Relaxed structures: GaSe on SnS

In the stack, the two sheets are strained by up to about 3% to share a cell.

The stack (Ga24S16Se24Sn16), relaxed in r2SCAN+rVV10:
80
Lattice="9.7421 0 0 -2.9021 14.585 0 0 0 25.2185" pbc="T T F"
Sn 3.082 0.823 7.039
Sn 8.815 2.646 7.036
Sn 4.794 4.467 7.026
Sn 0.778 6.288 7.025
Sn 6.498 8.114 7.035
Sn 2.486 9.94 7.038
Sn -1.535 11.764 7.034
Sn 4.196 13.586 7.035
S 9.522 0.087 7.414
S 5.505 1.911 7.405
S 1.493 3.731 7.408
S 7.213 5.559 7.414
S 3.201 7.381 7.393
S -0.818 9.205 7.361
S 4.91 11.024 7.366
S 0.888 12.85 7.402
S 2.648 1.006 9.577
S 8.382 2.824 9.57
S 4.37 4.633 9.554
S 0.345 6.464 9.553
S 6.066 8.294 9.572
S 2.046 10.115 9.578
S -1.974 11.931 9.574
S 3.753 13.761 9.569
Sn 5.948 1.742 9.933
Sn 1.933 3.568 9.938
Sn 7.66 5.377 9.942
Sn 3.644 7.188 9.918
Sn -0.392 9.023 9.89
Sn 5.321 10.858 9.902
Sn 1.319 12.679 9.936
Sn -2.674 14.496 9.944
Se 4.468 0.975 13.424
Se 0.98 2.191 13.42
Se 7.24 3.408 13.42
Se 3.748 4.627 13.419
Se 0.258 5.847 13.412
Se 6.513 7.06 13.417
Se 3.02 8.286 13.443
Se 2.305 11.916 13.432
Se -1.193 13.137 13.415
Se 5.061 14.347 13.418
Se -0.46 9.5 13.462
Se 5.803 10.698 13.458
Ga 0.313 0.169 14.616
Ga 6.565 1.378 14.612
Ga 3.072 2.599 14.614
Ga -0.409 3.821 14.612
Ga 5.844 5.028 14.609
Ga 2.348 6.245 14.614
Ga -1.139 7.458 14.619
Ga 5.12 8.664 14.627
Ga 1.632 9.902 14.641
Ga -1.854 11.125 14.638
Ga 4.392 12.326 14.621
Ga 0.895 13.537 14.616
Ga 6.567 1.381 17.046
Ga 3.074 2.599 17.05
Ga -0.41 3.822 17.049
Ga 5.842 5.028 17.044
Ga 0.315 0.173 17.052
Ga 2.349 6.246 17.05
Ga -1.138 7.466 17.054
Ga 5.116 8.672 17.056
Ga 1.626 9.898 17.067
Ga -1.858 11.119 17.066
Ga 4.392 12.32 17.053
Ga 0.897 13.533 17.053
Se 4.474 0.98 18.235
Se 0.984 2.201 18.241
Se 7.239 3.41 18.235
Se 3.75 4.627 18.236
Se 0.259 5.846 18.243
Se 6.514 7.053 18.241
Se 3.024 8.271 18.244
Se -0.468 9.491 18.247
Se 5.788 10.702 18.241
Se 2.302 11.925 18.249
Se 5.062 14.35 18.239
Se -1.191 13.145 18.252
